Relaxed crystal structures

Li2VHO2 (P-3m1), relaxed in r2SCAN:
{"group": "P-3m1", "cell": {"a": 2.883, "c": 7.193}, "sites": [["Li", "2d", "1/3", "2/3", 0.3378], ["V", "1a", 0, 0, 0], ["O", "2d", "1/3", "2/3", 0.842], ["H", "1b", 0, 0, 0.5]]}

Li2ZrV2O5 (C2/m), relaxed in r2SCAN:
{"group": "I2/m", "cell": {"a": 6.674, "b": 4.264, "c": 6.747, "beta": 89.4}, "sites": [["Zr", "2a", 0, 0, 0], ["V", "4i", 0.407, 0, 0.1934], ["Li", "4i", 0.812, 0, 0.4024], ["O", "2b", 0, 0.5, 0], ["O", "4i", 0.2975, 0, 0.9033], ["O", "4i", 0.1032, 0, 0.3013]]}

Li2ZrV2O5 (P-1), relaxed in r2SCAN:
{"group": "P-1", "cell": {"a": 5.188, "b": 5.999, "c": 6.775, "alpha": 76.84, "beta": 74.62, "gamma": 74.14}, "sites": [["Li", "1a", 0, 0, 0], ["Li", "1c", 0, 0.5, 0], ["Li", "2i", 0.2018, 0.2802, 0.6089], ["V", "2i", 0.3972, 0.1005, 0.204], ["V", "2i", 0.8021, 0.2025, 0.3911], ["Zr", "2i", 0.6138, 0.3924, 0.7903], ["O", "1f", 0.5, 0, 0.5], ["O", "2i", 0.9078, 0.0972, 0.6909], ["O", "2i", 0.3093, 0.1952, 0.9003], ["O", "2i", 0.7002, 0.3051, 0.0953], ["O", "2i", 0.1004, 0.4013, 0.2984], ["O", "1h", 0.5, 0.5, 0.5]]}

Li2ZrV2O5 (P-1), relaxed in r2SCAN:
{"group": "P-1", "cell": {"a": 5.196, "b": 5.218, "c": 7.927, "alpha": 102.65, "beta": 108.3, "gamma": 99.68}, "sites": [["Li", "2i", 0.3948, 0.2218, 0.053], ["V", "2i", 0.2043, 0.7575, 0.1515], ["V", "2i", 0.0037, 0.2519, 0.2452], ["Zr", "2i", 0.7786, 0.7337, 0.3361], ["Li", "2i", 0.585, 0.2464, 0.4403], ["O", "1a", 0, 0, 0], ["O", "2i", 0.8042, 0.4985, 0.0944], ["O", "2i", 0.6046, -0.0003, 0.2012], ["O", "2i", 0.3975, 0.4993, 0.2989], ["O", "2i", 0.1972, 0.0025, 0.4032], ["O", "1g", 0, 0.5, 0.5]]}

Li2TiVO4 (P-1), relaxed in r2SCAN:
{"group": "P-1", "cell": {"a": 5.057, "b": 4.989, "c": 5.765, "alpha": 106.17, "beta": 90.8, "gamma": 98.09}, "sites": [["V", "2i", 0.3702, 0.2594, 0.0641], ["Li", "2i", 0.1313, 0.7534, 0.1978], ["Ti", "2i", 0.8672, 0.2448, 0.3121], ["Li", "2i", 0.6254, 0.7605, 0.4406], ["O", "1a", 0, 0, 0], ["O", "2i", 0.7506, 0.4831, 0.1269], ["O", "2i", 0.5144, 0.0053, 0.2485], ["O", "2i", 0.2356, 0.5019, 0.3845], ["O", "1b", 0, 0, 0.5]]}

Li2HfVO4 (P-1), relaxed in r2SCAN:
{"group": "P-1", "cell": {"a": 5.237, "b": 5.158, "c": 5.979, "alpha": 105.84, "beta": 90.32, "gamma": 98.16}, "sites": [["V", "2i", 0.3747, 0.2594, 0.0609], ["Li", "2i", 0.147, 0.7521, 0.1932], ["Hf", "2i", 0.8636, 0.2402, 0.3088], ["Li", "2i", 0.6216, 0.7557, 0.4355], ["O", "1a", 0, 0, 0], ["O", "2i", 0.7453, 0.488, 0.1244], ["O", "2i", 0.5063, 0.002, 0.2493], ["O", "2i", 0.2357, 0.499, 0.3803], ["O", "1b", 0, 0, 0.5]]}

Li2ZrV2O5 (C2/m), relaxed in r2SCAN:
{"group": "C2/m", "cell": {"a": 5.18, "b": 15.166, "c": 5.148, "beta": 108.5}, "sites": [["Li", "2a", 0, 0, 0], ["V", "4h", 0, 0.1001, 0.5], ["V", "4g", 0, 0.1979, 0], ["Li", "4h", 0, 0.2952, 0.5], ["Zr", "4g", 0, 0.3952, 0], ["Li", "2d", 0, 0.5, 0.5], ["O", "4i", 0.7479, 0, 0.2498], ["O", "8j", 0.7521, 0.1006, 0.7539], ["O", "8j", 0.7507, 0.2011, 0.2531]]}

Li2TiV2O5 (C2/m), relaxed in r2SCAN:
{"group": "C2/m", "cell": {"a": 5.012, "b": 14.733, "c": 5.033, "beta": 107.92}, "sites": [["Li", "2a", 0, 0, 0], ["V", "4h", 0, 0.0975, 0.5], ["V", "4g", 0, 0.1971, 0], ["Li", "4h", 0, 0.3011, 0.5], ["Ti", "4g", 0, 0.3979, 0], ["Li", "2d", 0, 0.5, 0.5], ["O", "4i", 0.7407, 0, 0.2402], ["O", "8j", 0.745, 0.0994, 0.7587], ["O", "8j", 0.7386, 0.197, 0.2472]]}

Li2HfV2O5 (C2/m), relaxed in r2SCAN:
{"group": "C2/m", "cell": {"a": 5.183, "b": 15.149, "c": 5.134, "beta": 108.32}, "sites": [["Li", "2a", 0, 0, 0], ["V", "4h", 0, 0.0995, 0.5], ["V", "4g", 0, 0.1978, 0], ["Li", "4h", 0, 0.2957, 0.5], ["Hf", "4g", 0, 0.3956, 0], ["Li", "2d", 0, 0.5, 0.5], ["O", "4i", 0.7427, 0, 0.245], ["O", "8j", 0.75, 0.1002, 0.7554], ["O", "8j", 0.7463, 0.1995, 0.2512]]}

Li2ZrV2O5 (C2/c), relaxed in r2SCAN:
{"group": "C2/c", "cell": {"a": 5.165, "b": 15.121, "c": 5.176, "beta": 107.93}, "sites": [["V", "4e", 0, 0.0526, 0.25], ["Zr", "4e", 0, 0.1489, 0.75], ["Li", "4e", 0, 0.253, 0.25], ["V", "4e", 0, 0.3521, 0.75], ["Li", "4e", 0, 0.4543, 0.25], ["O", "8f", 0.7495, 0.0501, 0.5037], ["O", "8f", 0.7532, 0.15, 0.0021], ["O", "4c", 0.75, 0.25, 0.5]]}

Li2VO3 (C2/m), relaxed in r2SCAN:
{"group": "C2/m", "cell": {"a": 4.915, "b": 8.72, "c": 4.989, "beta": 107.71}, "sites": [["V", "4g", 0, 0.1598, 0], ["Li", "2b", 0, 0.5, 0], ["Li", "2c", 0, 0, 0.5], ["Li", "4h", 0, 0.6596, 0.5], ["O", "4i", 0.2282, 0, 0.236], ["O", "8j", 0.2632, 0.3238, 0.2245]]}

Li2HfV2O5 (C2/c), relaxed in r2SCAN:
{"group": "C2/c", "cell": {"a": 5.146, "b": 15.104, "c": 5.176, "beta": 107.87}, "sites": [["V", "4e", 0, 0.0526, 0.25], ["Hf", "4e", 0, 0.1498, 0.75], ["Li", "4e", 0, 0.2527, 0.25], ["V", "4e", 0, 0.3524, 0.75], ["Li", "4e", 0, 0.4532, 0.25], ["O", "8f", 0.7522, 0.0516, 0.509], ["O", "8f", 0.7548, 0.1504, -0.0003], ["O", "4c", 0.75, 0.25, 0.5]]}

Li2HfV2O5 (C2/m), relaxed in r2SCAN:
{"group": "I2/m", "cell": {"a": 6.673, "b": 4.248, "c": 6.743, "beta": 89.19}, "sites": [["Hf", "2a", 0, 0, 0], ["V", "4i", 0.4077, 0, 0.1925], ["Li", "4i", 0.8111, 0, 0.4015], ["O", "2b", 0, 0.5, 0], ["O", "4i", 0.2946, 0, 0.9037], ["O", "4i", 0.1012, 0, 0.2977]]}

Li2HfV2O5 (P-1), relaxed in r2SCAN:
{"group": "P-1", "cell": {"a": 5.28, "b": 5.134, "c": 7.979, "alpha": 102.52, "beta": 109.41, "gamma": 98.97}, "sites": [["V", "2i", 0.3986, 0.2329, 0.0562], ["V", "2i", 0.1986, 0.7503, 0.1514], ["Li", "2i", 0.0282, 0.2511, 0.2478], ["Hf", "2i", 0.7908, 0.7333, 0.348], ["Li", "2i", 0.5918, 0.2533, 0.4516], ["O", "1a", 0, 0, 0], ["O", "2i", 0.7945, 0.4968, 0.098], ["O", "2i", 0.5965, -0.0135, 0.2022], ["O", "2i", 0.407, 0.4992, 0.3033], ["O", "2i", 0.1877, -0.0025, 0.4048], ["O", "1g", 0, 0.5, 0.5]]}
